Relaxed structures: Al0.5Ga0.5As/Al0.9375Ga0.0625As on Al0.5Ga0.5As(001)

Each layer is strained to the substrate's lattice, and an alloy is one quasirandom cell.

Bulk Al0.9375Ga0.0625As, strained in its (001) plane (Al0.9375Ga0.0625As), relaxed in r2SCAN+rVV10:
{"group": "P-4m2", "cell": {"a": 8.002, "c": 11.345}, "sites": [["Al", "1a", 0, 0, 0], ["Al", "1b", 0.5, 0.5, 0], ["Al", "1c", 0.5, 0.5, 0.5], ["Al", "2g", 0, 0.5, 0.5003], ["Al", "2g", 0, 0.5, 0], ["Al", "8l", 0.2498, 0.2501, 0.7499], ["As", "4j", 0, 0.25, 0.875], ["As", "4j", 0, 0.2504, 0.3749], ["As", "4k", 0.2499, 0.5, 0.1251], ["As", "4k", 0.2501, 0.5, 0.625], ["Ga", "1d", 0, 0, 0.5]]}

A superlattice of the two layers (35 Al, 48 As and 13 Ga atoms), relaxed in r2SCAN:
96
Lattice="8.0016 0 0 0 8.0016 0 0 0 33.9908" pbc="T T T"
Ga 0 4.002 0.701
Ga 4.001 4.002 0.702
Al 0.001 8 0.703
Ga 4.001 8.001 0.703
As 1.999 0 2.121
As 6.003 0.003 2.119
As 2 4 2.121
As 6.001 3.998 2.12
Al 2.002 2 3.533
Al 5.999 2 3.538
Al 2.001 6 3.53
Ga 5.999 6 3.532
As 0.001 2 4.95
As 0.002 6.002 4.949
As 3.999 6.003 4.95
As 4 1.999 4.951
Al 4.002 -0.001 6.37
Al 0 4.002 6.361
Ga 4.003 4.003 6.368
Al -0.001 8 6.366
As 2 0.001 7.78
As 6.002 0 7.78
As 1.998 4 7.779
As 6.004 4.001 7.78
Al 2.001 2.001 9.195
Ga 6 2.002 9.199
Ga 2.001 5.999 9.195
Ga 6 5.999 9.197
As 0.001 2 10.61
As 3.999 2.001 10.61
As 0 6.003 10.61
As 4.001 6.001 10.61
Al -0.001 0 12.023
Ga 4.003 -0.001 12.026
Ga 4.002 4.002 12.024
Ga 8 4.003 12.021
As 1.998 0 13.439
As 6.004 0.002 13.44
As 2 4.001 13.44
As 6.002 3.999 13.441
Al 2.002 6.002 14.849
Al 2.002 2 14.852
Al 5.999 1.999 14.857
Ga 6 6.001 14.853
As 0.001 2 16.268
As 4 2.001 16.27
As 0.004 6.001 16.27
As 3.998 6 16.272
Al 4.002 0.001 17.686
Al 8 0.001 17.685
Al 4.002 4 17.687
Al 8 4 17.686
As 2 -0.001 19.102
As 6.001 0 19.104
As 2 4.002 19.103
As 6.002 4.001 19.104
Al 2 2 20.521
Al 6.001 2 20.521
Al 2 6.001 20.52
Al 6.001 6.001 20.52
As 4.002 2 21.939
As 8.001 2 21.939
As 0 6.001 21.938
As 4.001 6.001 21.937
Al 0.001 4.002 23.356
Al 4 4.002 23.356
Al 0.001 8 23.356
Al 4 8 23.356
As 2 0 24.773
As 6.001 0.003 24.772
As 2 4 24.773
As 6.001 3.998 24.772
Al 2 2 26.191
Al 6.001 2 26.194
Al 2 6.001 26.188
Ga 6.001 6.001 26.192
As 0 2 27.609
As 4 2 27.609
As 0.004 6.001 27.611
As 3.997 6.001 27.611
Al 4.002 0.001 29.026
Al 8 0.001 29.026
Al 4.002 4 29.025
Al 8 4 29.026
As 6.001 0 30.445
As 2.001 4.002 30.442
As 6 4.001 30.443
As 2 8.001 30.444
Al 1.999 2.002 31.861
Al 6.002 2.002 31.861
Al 1.999 6 31.861
Al 6.002 6 31.861
As 4.001 2.001 33.274
As 8.001 1.997 33.276
As 0 6.004 33.274
As 4.001 6.001 33.272
